Relaxed surfaces of Al9Ir9Ba2 (P4/nmm)

Miller indices refer to the conventional cell with roughly a = 4.2 Å, c = 38.6 Å. A slab's termination, or an adsorbate's site, needn't be the most stable one. Unless it was free, the lattice is the bulk crystal's, which may come from another functional.

A (001) slab (18 Al, 4 Ba and 18 Ir atoms), relaxed in r2SCAN+rVV10 with the first 32 atoms held:
40
Lattice="4.1685 0 0 0 4.1685 0 0 0 51.5279" pbc="T T F"
Ir 1.042 1.042 12.326
Ir 3.126 3.126 12.29
Al 3.126 1.042 13.81
Al 1.042 3.126 13.81
Ir 1.042 1.042 15.338
Ir 3.126 3.126 15.358
Al 3.126 1.042 16.886
Al 1.042 3.126 16.886
Ir 1.042 1.042 18.406
Ir 3.126 3.126 18.37
Al 3.126 1.042 19.966
Al 1.042 3.126 19.966
Ir 3.126 3.126 21.365
Ba 1.042 1.042 22.796
Ba 3.126 3.126 25.689
Ir 1.042 1.042 27.13
Al 3.126 1.042 28.523
Al 1.042 3.126 28.523
Ir 1.042 1.042 30.129
Ir 3.126 3.126 30.089
Al 3.126 1.042 31.6
Al 1.042 3.126 31.6
Ir 1.042 1.042 33.141
Ir 3.126 3.126 33.157
Al 3.126 1.042 34.658
Al 1.042 3.126 34.658
Ir 1.042 1.042 36.16
Ir 3.126 3.126 36.176
Al 3.126 1.042 37.717
Al 1.042 3.126 37.717
Ir 1.042 1.042 39.228
Ir 3.126 3.126 39.187
Ba 3.126 3.126 7.851
Ir 1.042 1.042 9.338
Al 3.126 1.042 10.729
Al 1.042 3.126 10.729
Al 3.126 1.042 40.794
Al 1.042 3.126 40.794
Ir 3.126 3.126 42.18
Ba 1.042 1.042 43.675

A (101) slab (90 Al, 20 Ba and 90 Ir atoms), relaxed in r2SCAN+rVV10:
200
Lattice="4.1685 0 0 0 38.8451 0 0 0 36.0657" pbc="T T F"
Ba 1.042 12.296 7.438
Ir 3.126 30.84 7.94
Al 3.126 15.039 8.055
Al 1.042 32.141 8.057
Al 1.042 35.02 8.26
Ir 1.042 16.337 8.405
Al 3.126 17.824 8.357
Ir 3.126 33.556 8.393
Al 1.042 37.876 8.497
Ir 3.126 36.414 8.642
Al 1.042 1.861 8.718
Al 3.126 20.593 8.849
Ir 3.126 0.436 8.887
Ir 1.042 19.146 8.891
Ir 3.126 3.318 9.097
Al 1.042 4.678 9.09
Ba 3.126 7.52 9.106
Ir 1.042 21.971 9.351
Al 3.126 23.445 9.388
Ba 1.042 28.952 9.447
Ir 3.126 13.072 9.678
Ir 1.042 24.78 9.668
Al 1.042 14.437 10.065
Al 3.126 31.687 10.198
Ir 3.126 15.918 10.447
Ir 1.042 33.22 10.419
Al 3.126 34.732 10.529
Al 1.042 17.368 10.654
Ir 1.042 36.202 10.707
Al 3.126 37.673 10.772
Ir 3.126 18.807 10.933
Ir 1.042 0.296 10.958
Al 3.126 1.764 11.022
Ir 1.042 6.181 11.133
Al 1.042 20.276 11.124
Ir 1.042 3.216 11.179
Al 3.126 4.765 11.169
Ir 3.126 21.769 11.394
Ba 1.042 11.135 11.476
Al 1.042 23.272 11.56
Ba 3.126 25.99 11.687
Al 3.126 13.935 12.11
Ir 3.126 30.027 12.092
Al 1.042 31.407 12.235
Ir 1.042 15.465 12.44
Ir 3.126 33.01 12.468
Al 1.042 34.479 12.609
Al 3.126 16.981 12.712
Ir 3.126 35.992 12.771
Al 1.042 37.49 12.873
Ir 3.126 0.125 13.025
Ir 1.042 18.48 12.98
Al 1.042 1.648 13.127
Ir 3.126 3.171 13.226
Al 3.126 19.977 13.192
Al 1.042 4.736 13.278
Ba 3.126 7.559 13.345
Ir 1.042 21.441 13.428
Al 3.126 23.022 13.618
Ir 1.042 24.408 13.831
Ir 3.126 12.181 13.917
Ba 1.042 28.436 14.068
Al 1.042 13.558 14.17
Al 3.126 31.205 14.359
Ir 3.126 15.13 14.475
Ir 1.042 32.74 14.526
Al 1.042 16.607 14.738
Al 3.126 34.261 14.677
Ir 1.042 35.812 14.829
Ir 3.126 18.127 15.003
Al 3.126 37.313 14.956
Ir 1.042 38.829 15.086
Al 3.126 1.525 15.194
Al 1.042 19.66 15.246
Ir 1.042 3.002 15.3
Al 3.126 4.595 15.382
Ir 1.042 5.986 15.467
Ir 3.126 21.18 15.477
Ba 1.042 10.399 15.742
Al 1.042 22.703 15.703
Ba 3.126 25.493 16.066
Al 3.126 13.201 16.231
Ir 3.126 29.616 16.341
Ir 1.042 14.743 16.506
Al 1.042 31.003 16.469
Ir 3.126 32.597 16.612
Al 1.042 34.068 16.736
Al 3.126 16.266 16.76
Ir 3.126 35.614 16.88
Ir 1.042 17.81 17.026
Al 1.042 37.141 17.008
Ir 3.126 38.653 17.138
Al 1.042 1.371 17.258
Al 3.126 19.336 17.275
Ir 3.126 2.889 17.382
Al 1.042 4.447 17.491
Ir 1.042 20.817 17.518
Ba 3.126 7.241 17.662
Al 3.126 22.4 17.77
Ir 1.042 23.786 17.979
Ir 3.126 11.48 18.086
Al 1.042 12.866 18.296
Ba 1.042 28.026 18.403
Ir 3.126 14.45 18.548
Al 3.126 30.819 18.574
Ir 1.042 32.378 18.684
Al 1.042 15.93 18.79
Al 3.126 33.895 18.808
Ir 1.042 35.458 18.928
Ir 3.126 17.457 19.04
Al 3.126 36.97 19.057
Ir 1.042 38.498 19.186
Al 3.126 1.198 19.329
Al 1.042 19.001 19.306
Ir 1.042 2.67 19.454
Al 3.126 4.263 19.597
Ir 3.126 20.524 19.559
Ir 1.042 5.65 19.725
Al 1.042 22.065 19.835
Ba 1.042 9.774 20
Ba 3.126 24.867 20.324
Al 3.126 12.563 20.363
Ir 1.042 14.087 20.588
Ir 3.126 29.281 20.599
Al 1.042 30.671 20.683
Al 3.126 15.607 20.82
Ir 3.126 32.264 20.766
Al 1.042 33.741 20.872
Ir 3.126 35.282 20.979
Ir 1.042 17.14 21.063
Al 1.042 36.798 21.11
Ir 3.126 38.3 21.237
Al 3.126 18.659 21.327
Al 1.042 1.006 21.389
Ir 3.126 2.526 21.539
Ir 1.042 20.136 21.591
Al 1.042 4.062 21.707
Al 3.126 21.709 21.895
Ba 3.126 6.831 21.998
Ir 1.042 23.085 22.148
Ir 3.126 10.858 22.234
Al 1.042 12.245 22.448
Ir 3.126 13.826 22.637
Ba 1.042 27.707 22.721
Al 3.126 30.531 22.788
Ir 1.042 32.095 22.84
Al 1.042 15.29 22.874
Al 3.126 33.618 22.939
Ir 1.042 35.141 23.04
Ir 3.126 16.787 23.086
Al 3.126 36.622 23.193
Ir 1.042 38.119 23.295
Al 1.042 18.286 23.354
Al 3.126 0.788 23.457
Ir 1.042 2.256 23.598
Ir 3.126 19.801 23.626
Al 3.126 3.86 23.831
Ir 1.042 5.239 23.974
Al 1.042 21.332 23.955
Ba 1.042 9.276 24.379
Al 3.126 11.994 24.505
Ba 3.126 24.132 24.59
Ir 1.042 13.498 24.671
Al 3.126 14.99 24.942
Ir 3.126 29.086 24.933
Al 1.042 30.502 24.896
Ir 3.126 32.051 24.887
Al 1.042 33.503 25.043
Ir 1.042 16.46 25.133
Ir 3.126 34.971 25.107
Al 1.042 36.438 25.294
Al 3.126 17.899 25.411
Ir 3.126 37.91 25.359
Al 1.042 0.535 25.537
Ir 3.126 2.047 25.646
Ir 1.042 19.349 25.619
Al 1.042 3.579 25.867
Al 3.126 20.83 26
Ir 3.126 10.487 26.398
Ir 1.042 22.195 26.387
Ba 3.126 6.314 26.618
Al 1.042 11.821 26.678
Ir 3.126 13.296 26.715
Ba 1.042 27.747 26.96
Al 3.126 30.589 26.975
Ir 1.042 31.949 26.969
Al 1.042 14.674 27.217
Ir 3.126 16.121 27.175
Ir 1.042 34.83 27.179
Al 3.126 33.406 27.348
Ir 1.042 37.698 27.423
Al 3.126 36.236 27.569
Ir 1.042 1.71 27.673
Al 1.042 17.443 27.709
Ir 3.126 18.93 27.661
Al 3.126 0.246 27.806
Al 3.126 3.125 28.009
Al 1.042 20.227 28.011
Ir 1.042 4.426 28.126
Ba 3.126 22.971 28.628

A (114) slab (72 Al, 16 Ba and 72 Ir atoms), relaxed in r2SCAN+rVV10 with the first 56 atoms held:
160
Lattice="5.8951 0 0 0 40.3804 0 0 0 27.1991" pbc="T T F"
Al 1.474 14.416 11.741
Al 4.421 14.416 11.741
Ir 0 19.207 11.663
Ir 2.948 19.242 11.673
Ir 0 9.702 11.843
Ir 0 0.459 12.103
Ir 2.948 0.498 12.115
Al 1.474 36.077 12.19
Al 4.421 36.077 12.19
Ir 0 31.315 12.277
Ir 2.948 31.276 12.265
Ir 0 22.072 12.537
Al 1.474 17.358 12.639
Al 4.421 17.358 12.639
Ir 2.948 12.532 12.707
Ir 0 12.567 12.717
Ir 0 3.327 12.979
Ba 2.948 23.441 12.955
Al 1.474 39.003 13.083
Al 4.421 39.003 13.083
Al 1.474 29.348 13.218
Al 4.421 29.348 13.218
Ir 0 34.196 13.157
Ir 2.948 34.211 13.161
Ba 2.948 4.706 13.399
Al 1.474 20.303 13.538
Al 4.421 20.303 13.538
Ir 0 15.448 13.597
Ir 2.948 15.466 13.602
Al 1.474 10.61 13.661
Al 4.421 10.61 13.661
Ba 0 26.208 13.8
Al 1.474 1.565 13.982
Al 4.421 1.565 13.982
Ir 0 37.083 14.038
Ir 2.948 37.098 14.043
Al 1.474 32.291 14.116
Al 4.421 32.291 14.116
Ba 0 7.473 14.244
Ir 2.948 27.586 14.221
Ir 2.948 18.347 14.482
Ir 0 18.381 14.492
Al 1.474 13.555 14.56
Al 4.421 13.555 14.56
Ir 2.948 8.842 14.662
Ir 0 40.017 14.934
Ir 2.948 39.979 14.922
Al 1.474 35.217 15.009
Al 4.421 35.217 15.009
Ir 0 30.416 15.084
Ir 2.948 30.455 15.096
Ir 2.948 21.211 15.356
Ir 0 11.671 15.526
Ir 2.948 11.706 15.536
Al 1.474 16.497 15.458
Al 4.421 16.497 15.458
Ba 0 29.817 7.417
Ba 0 11.42 7.731
Al 1.558 21.76 7.951
Al 4.337 21.76 7.951
Ir 2.948 17.181 8.144
Al 1.526 3.091 8.436
Al 4.369 3.091 8.436
Ir 0 38.865 8.544
Ir 2.948 29.694 8.623
Al 1.457 33.931 8.596
Al 4.439 33.931 8.596
Ir 2.948 38.905 8.563
Al 1.52 15.324 8.923
Al 4.375 15.324 8.923
Ir 2.948 19.943 8.868
Ir 0 20.151 8.933
Ir 2.948 11.039 9.035
Al 1.478 37.029 9.228
Al 4.417 37.029 9.228
Ir 2.948 1.278 9.304
Ir 0 1.414 9.334
Ir 0 32.173 9.513
Ir 2.948 32.197 9.455
Ir 2.948 22.913 9.628
Al 1.401 18.176 9.753
Al 4.494 18.176 9.753
Ir 0 13.518 9.91
Ir 2.948 13.478 9.894
Ba 0 24.283 9.883
Ir 2.948 4.216 10.1
Ir 2.948 35.132 10.248
Ir 0 35.165 10.257
Al 1.45 39.871 10.259
Al 4.445 39.871 10.259
Ba 0 5.583 10.381
Al 1.438 30.254 10.437
Al 4.458 30.254 10.437
Ba 2.948 27.214 10.548
Al 1.499 21.141 10.721
Al 4.396 21.141 10.721
Al 1.412 11.545 10.846
Al 4.483 11.545 10.846
Ir 2.948 16.322 10.841
Ir 0 16.355 10.786
Ba 2.948 8.513 10.996
Al 1.489 2.413 11.146
Al 4.406 2.413 11.146
Ir 2.948 37.928 11.245
Al 1.484 33.196 11.286
Al 4.411 33.196 11.286
Ir 0 37.946 11.252
Ir 0 28.451 11.398
Ir 2.948 2.463 15.801
Ir 2.948 33.348 15.947
Al 1.463 38.098 15.914
Al 4.432 38.098 15.914
Ir 0 33.366 15.954
Al 1.458 28.5 16.053
Al 4.437 28.5 16.053
Ba 0 22.4 16.204
Ir 0 14.591 16.358
Ir 2.948 14.558 16.413
Al 1.536 19.369 16.353
Al 4.359 19.369 16.353
Al 1.448 9.773 16.479
Al 4.447 9.773 16.479
Ba 0 3.699 16.651
Al 1.51 0.66 16.762
Al 4.385 0.66 16.762
Ba 2.948 25.331 16.818
Al 1.497 31.422 16.94
Al 4.398 31.422 16.94
Ir 2.948 36.129 16.943
Ir 0 36.161 16.951
Ir 0 26.697 17.099
Ba 2.948 6.63 17.316
Ir 0 17.436 17.305
Ir 2.948 17.395 17.289
Al 1.547 12.737 17.446
Al 4.349 12.737 17.446
Ir 0 8 17.571
Ir 0 39.097 17.745
Ir 2.948 39.121 17.686
Ir 2.948 29.5 17.865
Ir 0 29.635 17.895
Al 1.469 34.264 17.971
Al 4.426 34.264 17.971
Ir 0 19.874 18.164
Ir 2.948 10.762 18.266
Ir 0 10.97 18.331
Al 1.428 15.589 18.276
Al 4.467 15.589 18.276
Ir 0 1.219 18.576
Ir 0 32.389 18.636
Al 1.491 37.362 18.603
Al 4.404 37.362 18.603
Ir 2.948 32.429 18.655
Al 1.422 27.823 18.763
Al 4.473 27.823 18.763
Ir 0 13.733 19.055
Al 1.389 9.153 19.248
Al 4.506 9.153 19.248
Ba 2.948 19.494 19.468
Ba 2.948 1.097 19.782

A (100) slab (90 Al, 20 Ba and 90 Ir atoms), relaxed in r2SCAN+rVV10:
200
Lattice="4.1685 0 0 0 38.6207 0 0 0 34.5582" pbc="T T F"
Ba 3.126 30.232 7.498
Ba 3.126 12.338 7.579
Al 1.042 0.09 7.705
Al 1.042 2.974 7.748
Al 1.042 17.923 7.699
Al 1.042 20.731 7.74
Al 1.042 35.868 7.662
Al 1.042 5.903 7.848
Al 1.042 15.126 7.847
Al 1.042 23.626 7.816
Al 1.042 33.027 7.771
Ir 3.126 7.229 7.891
Ir 3.126 24.97 7.86
Ir 3.126 34.381 7.904
Ir 3.126 1.534 7.987
Ir 3.126 4.429 8.013
Ir 3.126 16.463 7.984
Ir 3.126 19.314 8.015
Ir 3.126 22.171 8.013
Ir 3.126 37.272 7.963
Ba 1.042 26.575 9.636
Ba 1.042 8.818 9.705
Ir 1.042 13.427 9.746
Ir 1.042 31.327 9.658
Al 3.126 32.737 9.831
Al 3.126 14.845 9.92
Al 3.126 0.072 9.989
Al 3.126 3.027 10.017
Al 3.126 6.072 10.004
Al 3.126 17.842 10.04
Al 3.126 20.79 10.036
Al 3.126 23.827 9.979
Ir 1.042 34.278 9.987
Al 3.126 35.742 9.966
Ir 1.042 37.21 10.037
Ir 1.042 1.544 10.06
Ir 1.042 4.541 10.065
Ir 1.042 16.375 10.068
Ir 1.042 19.309 10.084
Ir 1.042 22.306 10.062
Ba 3.126 29.744 11.765
Ba 3.126 11.884 11.863
Al 1.042 32.564 11.936
Al 1.042 14.697 12.023
Al 1.042 23.917 12.042
Ir 3.126 25.319 12.022
Ir 3.126 34.129 12.029
Al 1.042 0.052 12.096
Ir 3.126 1.553 12.137
Al 1.042 3.069 12.118
Ir 3.126 4.544 12.126
Al 1.042 6.144 12.067
Ir 3.126 7.539 12.067
Ir 3.126 16.255 12.107
Al 1.042 17.796 12.132
Al 1.042 20.833 12.124
Ir 3.126 22.321 12.117
Al 1.042 35.657 12.07
Ir 3.126 37.185 12.111
Ir 3.126 19.321 12.156
Ba 1.042 26.779 14.041
Ir 1.042 31.117 14.008
Al 3.126 32.509 14.047
Ba 1.042 8.975 14.117
Ir 1.042 13.264 14.103
Al 3.126 14.664 14.131
Al 3.126 23.942 14.147
Ir 1.042 34.106 14.108
Al 3.126 35.586 14.139
Al 3.126 0.031 14.188
Ir 1.042 1.536 14.205
Al 3.126 3.088 14.203
Ir 1.042 4.611 14.201
Al 3.126 6.157 14.187
Ir 1.042 16.261 14.174
Al 3.126 17.759 14.193
Ir 1.042 19.303 14.208
Al 3.126 20.857 14.198
Ir 1.042 22.396 14.178
Ir 1.042 37.132 14.176
Ba 3.126 29.659 16.118
Al 1.042 0.01 16.25
Ba 3.126 11.826 16.209
Al 1.042 14.647 16.227
Ir 3.126 16.209 16.245
Al 1.042 17.753 16.246
Ir 3.126 22.369 16.25
Al 1.042 23.972 16.235
Ir 3.126 25.374 16.217
Al 1.042 32.463 16.158
Ir 3.126 34.026 16.192
Al 1.042 35.549 16.206
Ir 3.126 37.116 16.236
Ir 3.126 1.541 16.268
Al 1.042 3.09 16.274
Ir 3.126 4.567 16.287
Al 1.042 6.17 16.287
Ir 3.126 7.562 16.285
Ir 3.126 19.32 16.256
Al 1.042 20.867 16.253
Ir 1.042 1.505 18.323
Ir 1.042 13.247 18.341
Al 3.126 14.648 18.324
Ir 1.042 16.252 18.308
Al 3.126 17.753 18.305
Ir 1.042 19.301 18.302
Al 3.126 20.867 18.312
Ir 1.042 22.411 18.314
Al 3.126 23.974 18.332
Ba 1.042 26.795 18.349
Ir 1.042 31.058 18.273
Al 3.126 32.451 18.271
Ir 1.042 34.053 18.271
Al 3.126 35.531 18.284
Ir 1.042 37.08 18.291
Al 3.126 38.61 18.308
Al 3.126 3.072 18.352
Ir 1.042 4.595 18.366
Al 3.126 6.158 18.4
Ba 1.042 8.962 18.44
Ir 3.126 1.489 20.382
Al 1.042 3.034 20.419
Al 1.042 14.679 20.411
Ir 3.126 16.225 20.38
Al 1.042 17.764 20.36
Ir 3.126 19.318 20.35
Al 1.042 20.862 20.365
Ir 3.126 22.359 20.384
Al 1.042 23.957 20.428
Ba 3.126 29.646 20.442
Al 1.042 32.463 20.371
Ir 3.126 34.01 20.357
Al 1.042 35.532 20.355
Ir 3.126 37.085 20.353
Al 1.042 38.589 20.371
Ir 3.126 4.515 20.45
Al 1.042 6.112 20.511
Ir 3.126 7.504 20.55
Ba 3.126 11.842 20.517
Ir 3.126 25.356 20.455
Ir 1.042 1.436 22.447
Ir 1.042 16.3 22.441
Al 3.126 17.788 22.434
Ir 1.042 19.3 22.403
Al 3.126 20.825 22.426
Ir 1.042 34.077 22.432
Al 3.126 35.552 22.44
Ir 1.042 37.068 22.421
Al 3.126 2.963 22.489
Ir 1.042 4.492 22.529
Ir 1.042 13.302 22.536
Al 3.126 14.703 22.517
Ir 1.042 22.366 22.451
Al 3.126 23.924 22.535
Ir 1.042 31.082 22.491
Al 3.126 32.476 22.492
Al 3.126 38.568 22.462
Al 3.126 6.057 22.622
Ba 1.042 26.737 22.695
Ba 1.042 8.876 22.793
Ir 3.126 1.411 24.521
Ir 3.126 16.315 24.496
Al 1.042 17.831 24.522
Ir 3.126 19.312 24.474
Al 1.042 20.779 24.518
Ir 3.126 22.246 24.49
Ir 3.126 34.079 24.493
Al 1.042 35.594 24.541
Ir 3.126 37.077 24.498
Al 1.042 2.879 24.592
Ir 3.126 4.343 24.571
Al 1.042 14.794 24.579
Al 1.042 23.775 24.638
Al 1.042 32.549 24.555
Al 1.042 38.548 24.57
Al 1.042 5.884 24.728
Ir 3.126 25.194 24.813
Ir 3.126 7.294 24.901
Ba 3.126 12.045 24.922
Ba 3.126 29.803 24.854
Ir 1.042 16.449 26.546
Ir 1.042 19.307 26.544
Ir 1.042 34.192 26.545
Ir 1.042 1.349 26.595
Ir 1.042 22.158 26.574
Ir 1.042 37.086 26.571
Ir 1.042 4.239 26.655
Ir 1.042 13.651 26.698
Al 3.126 14.994 26.742
Al 3.126 23.495 26.711
Ir 1.042 31.392 26.667
Al 3.126 32.718 26.71
Al 3.126 5.594 26.787
Al 3.126 17.889 26.818
Al 3.126 35.646 26.81
Al 3.126 2.752 26.896
Al 3.126 20.698 26.859
Al 3.126 38.531 26.853
Ba 1.042 26.283 26.979
Ba 1.042 8.389 27.061

A (102) slab (54 Al, 12 Ba and 54 Ir atoms), relaxed in r2SCAN+rVV10 with the first 52 atoms held:
120
Lattice="4.1685 0 0 0 39.5103 0 0 0 29.1637" pbc="T T F"
Al 3.126 0.131 12.171
Ir 1.042 19.85 12.163
Ir 3.126 10.576 12.294
Al 1.042 30.214 12.268
Ir 1.042 1.568 12.482
Al 3.126 21.41 12.5
Al 1.042 11.943 12.589
Ir 3.126 31.785 12.608
Al 3.126 3.139 12.821
Ir 1.042 22.778 12.795
Ir 3.126 13.503 12.926
Al 1.042 33.222 12.918
Ir 1.042 4.5 13.114
Al 1.042 14.953 13.239
Ir 3.126 34.729 13.243
Ir 3.126 16.447 13.561
Al 1.042 36.212 13.563
Ba 1.042 27.005 13.708
Al 1.042 17.96 13.888
Ir 3.126 37.68 13.88
Ba 1.042 8.737 14.029
Ir 3.126 19.446 14.208
Al 1.042 39.202 14.209
Al 3.126 29.774 14.306
Ir 3.126 1.168 14.527
Al 1.042 20.97 14.538
Al 3.126 11.503 14.626
Ir 1.042 31.305 14.636
Al 1.042 2.699 14.858
Ir 1.042 13.028 14.955
Al 3.126 32.782 14.955
Ba 3.126 23.737 15.135
Al 3.126 14.514 15.276
Ir 1.042 34.304 15.284
Ba 3.126 5.469 15.456
Ir 1.042 16.026 15.603
Al 3.126 35.772 15.601
Al 3.126 17.52 15.925
Ir 1.042 37.255 15.921
Ir 3.126 27.973 16.049
Ir 1.042 18.971 16.238
Al 3.126 38.762 16.246
Al 1.042 29.335 16.343
Ir 3.126 9.696 16.368
Ir 1.042 0.689 16.556
Al 3.126 20.531 16.575
Al 1.042 11.063 16.663
Ir 3.126 30.905 16.682
Al 3.126 2.259 16.895
Ir 1.042 21.898 16.87
Ir 3.126 12.624 17
Al 1.042 32.342 16.992
Ir 3.126 30.258 7.882
Al 1.042 31.552 8.118
Ir 3.126 11.942 8.228
Al 1.042 13.256 8.443
Ir 3.126 32.913 8.643
Al 1.042 34.384 8.698
Ir 3.126 14.61 8.97
Al 1.042 16.072 9.001
Ba 1.042 28.293 9.27
Ir 3.126 35.736 9.251
Al 1.042 37.218 9.307
Ba 1.042 9.994 9.613
Ir 3.126 17.404 9.571
Al 1.042 18.861 9.609
Al 1.042 0.541 9.949
Ir 3.126 38.583 9.88
Ir 3.126 20.263 10.194
Al 3.126 30.81 10.223
Al 1.042 21.641 10.419
Ir 3.126 1.978 10.512
Al 3.126 12.508 10.561
Ir 1.042 32.278 10.61
Al 1.042 3.37 10.751
Ir 1.042 13.975 10.938
Ba 3.126 24.419 10.924
Al 3.126 33.785 10.896
Al 3.126 15.487 11.224
Ba 3.126 6.153 11.251
Ir 1.042 35.231 11.256
Al 3.126 36.706 11.511
Ir 1.042 16.933 11.578
Al 3.126 18.406 11.846
Ir 3.126 28.889 11.908
Ir 1.042 38.153 11.892
Ir 1.042 3.584 17.255
Al 1.042 14.068 17.317
Ir 3.126 33.831 17.272
Ir 3.126 15.541 17.585
Al 1.042 35.279 17.653
Al 1.042 16.987 17.94
Ba 1.042 26.321 17.913
Ir 3.126 36.753 17.907
Ba 1.042 8.055 18.24
Ir 3.126 18.499 18.225
Al 1.042 38.199 18.267
Al 3.126 29.104 18.412
Ir 3.126 0.195 18.553
Al 1.042 19.966 18.602
Al 3.126 10.833 18.744
Ir 1.042 30.495 18.652
Al 1.042 1.664 18.941
Ir 1.042 12.21 18.969
Al 3.126 31.933 19.215
Ir 1.042 33.401 19.284
Al 3.126 13.613 19.554
Ir 1.042 15.07 19.592
Ba 3.126 22.48 19.551
Ba 3.126 4.181 19.894
Al 3.126 34.766 19.856
Ir 1.042 36.248 19.913
Al 3.126 16.402 20.163
Ir 1.042 17.864 20.193
Al 3.126 37.6 20.466
Ir 1.042 39.071 20.521
Al 3.126 19.217 20.721
Ir 1.042 20.532 20.935
Al 3.126 0.922 21.045
Ir 1.042 2.215 21.281

A (203) slab (90 Al, 20 Ba and 90 Ir atoms), relaxed in r2SCAN+rVV10 with the first 88 atoms held:
200
Lattice="4.1685 0 0 0 78.2473 0 0 0 28.4937" pbc="T T F"
Ir 3.126 29.527 12.015
Al 1.042 4.225 12.141
Al 3.126 43.349 12.141
Ir 1.042 17.573 12.191
Al 1.042 30.902 12.237
Ir 3.126 56.677 12.188
Al 3.126 70.025 12.237
Al 3.126 19.081 12.435
Ir 1.042 44.723 12.364
Al 1.042 58.205 12.435
Ir 3.126 32.488 12.494
Ir 1.042 71.571 12.488
Ba 3.126 7.022 12.594
Ir 1.042 20.546 12.672
Al 1.042 33.939 12.729
Ir 3.126 59.706 12.678
Al 3.126 73.063 12.729
Al 3.126 22.121 12.927
Al 1.042 61.245 12.927
Ir 3.126 35.461 12.976
Ir 1.042 74.6 12.978
Ba 1.042 49.001 13.056
Ir 1.042 23.502 13.151
Al 1.042 36.958 13.218
Al 3.126 76.082 13.218
Ir 3.126 11.291 13.285
Ba 3.126 64.039 13.38
Al 1.042 12.672 13.509
Ir 3.126 38.441 13.458
Al 3.126 51.795 13.509
Ir 1.042 77.58 13.461
Al 3.126 0.854 13.707
Al 1.042 39.978 13.707
Ir 3.126 14.247 13.764
Ba 1.042 27.771 13.842
Ir 1.042 53.335 13.758
Ir 1.042 2.306 13.942
Ir 3.126 41.469 13.948
Al 1.042 15.712 14.001
Al 3.126 54.835 14.001
Ir 3.126 68.317 14.072
Al 3.126 3.892 14.199
Ir 3.126 17.221 14.245
Al 1.042 43.015 14.199
Ir 1.042 56.363 14.248
Al 3.126 30.568 14.295
Al 1.042 69.692 14.295
Ir 1.042 5.266 14.421
Al 1.042 18.748 14.493
Ir 1.042 32.114 14.545
Al 3.126 57.872 14.493
Ir 3.126 71.278 14.552
Ir 3.126 20.249 14.736
Ba 3.126 45.813 14.652
Ir 1.042 59.337 14.73
Al 3.126 33.606 14.787
Al 1.042 72.73 14.787
Al 1.042 21.788 14.985
Ir 1.042 35.143 15.036
Al 3.126 60.912 14.985
Ir 3.126 74.251 15.033
Ba 1.042 9.545 15.114
Ir 1.042 62.293 15.208
Al 3.126 36.625 15.276
Ir 3.126 50.081 15.343
Al 1.042 75.749 15.276
Ba 3.126 24.582 15.437
Ir 1.042 38.123 15.518
Ir 3.126 77.231 15.516
Al 3.126 12.339 15.566
Al 1.042 51.462 15.566
Al 1.042 0.521 15.764
Ir 1.042 13.878 15.816
Al 3.126 39.645 15.764
Ir 3.126 53.038 15.821
Ba 1.042 66.562 15.9
Ir 3.126 2.013 16.006
Ir 1.042 41.096 15.999
Al 3.126 15.379 16.058
Ir 3.126 28.861 16.13
Al 1.042 54.502 16.058
Al 1.042 3.559 16.256
Ir 1.042 16.906 16.306
Al 3.126 42.682 16.256
Ir 3.126 56.011 16.303
Al 1.042 30.235 16.352
Al 3.126 69.359 16.352
Ir 1.042 44.057 16.479
Ir 3.126 30.679 7.883
Al 1.042 31.982 8.042
Ir 3.126 33.378 8.482
Al 1.042 34.853 8.462
Ba 1.042 50.241 8.764
Ir 3.126 36.239 8.935
Al 1.042 37.724 8.913
Ir 3.126 12.42 9.17
Al 1.042 13.756 9.298
Ba 1.042 28.795 9.38
Ir 3.126 39.116 9.412
Al 1.042 40.59 9.42
Al 3.126 52.913 9.397
Al 1.042 16.59 9.685
Ir 1.042 54.211 9.732
Al 3.126 55.708 9.677
Ir 3.126 15.13 9.752
Ir 3.126 42.046 9.923
Ir 3.126 69.42 9.909
Al 1.042 43.43 10.1
Al 1.042 70.724 10.062
Ir 3.126 17.955 10.199
Al 1.042 19.415 10.184
Al 3.126 31.362 10.188
Ir 1.042 57.071 10.201
Al 3.126 58.541 10.197
Ba 3.126 46.239 10.37
Ir 1.042 32.859 10.479
Ir 3.126 72.104 10.518
Al 1.042 73.593 10.511
Ba 1.042 10.565 10.616
Ir 3.126 20.854 10.685
Al 3.126 34.383 10.681
Ir 1.042 59.952 10.688
Al 1.042 22.235 10.833
Al 3.126 61.49 10.823
Ir 1.042 35.847 10.965
Ir 3.126 50.913 11.045
Ir 3.126 74.984 10.988
Al 1.042 76.482 10.983
Al 3.126 37.331 11.14
Ir 1.042 62.795 11.132
Ba 3.126 25.042 11.216
Ir 1.042 38.795 11.448
Al 1.042 52.286 11.411
Ba 1.042 67.44 11.367
Al 1.042 1.169 11.511
Al 3.126 13.134 11.458
Ir 3.126 77.903 11.467
Al 3.126 40.279 11.64
Ir 1.042 14.598 11.752
Ir 3.126 53.763 11.77
Ir 3.126 2.673 11.967
Al 3.126 16.127 11.957
Ir 1.042 41.734 11.956
Al 1.042 55.244 11.954
Al 3.126 18.34 16.54
Ir 3.126 31.849 16.538
Al 1.042 57.457 16.537
Ir 1.042 70.911 16.527
Ir 1.042 19.821 16.723
Ir 3.126 58.986 16.741
Al 1.042 33.305 16.854
Ir 3.126 34.789 17.045
Al 1.042 60.45 17.035
Al 3.126 72.415 16.983
Ir 1.042 73.928 17.027
Ba 3.126 6.144 17.127
Al 3.126 21.298 17.082
Ba 1.042 48.542 17.278
Ir 3.126 10.789 17.362
Ir 1.042 22.671 17.449
Al 1.042 36.253 17.353
Ir 3.126 37.737 17.529
Al 3.126 75.349 17.51
Ir 1.042 76.847 17.506
Al 1.042 12.093 17.671
Al 3.126 51.349 17.66
Ir 3.126 13.632 17.806
Al 1.042 39.201 17.812
Ir 1.042 52.73 17.809
Ba 3.126 63.019 17.878
Ir 1.042 1.479 17.975
Ir 3.126 40.725 18.014
Al 3.126 78.238 17.983
Ba 1.042 27.344 18.123
Al 1.042 15.043 18.296
Ir 3.126 16.513 18.293
Al 1.042 42.222 18.306
Al 3.126 54.169 18.309
Ir 1.042 55.629 18.295
Al 3.126 2.86 18.431
Al 3.126 30.154 18.394
Ir 1.042 4.164 18.584
Ir 1.042 31.537 18.571
Ir 1.042 58.454 18.742
Al 1.042 17.876 18.817
Ir 3.126 19.373 18.762
Al 3.126 56.993 18.809
Al 1.042 20.671 19.096
Al 3.126 32.994 19.074
Ir 1.042 34.468 19.082
Ba 3.126 44.788 19.114
Al 3.126 59.828 19.196
Ir 1.042 61.164 19.324
Al 3.126 35.86 19.581
Ir 1.042 37.344 19.559
Ba 3.126 23.343 19.73
Al 3.126 38.731 20.032
Ir 1.042 40.206 20.011
Al 3.126 41.602 20.451
Ir 1.042 42.905 20.61
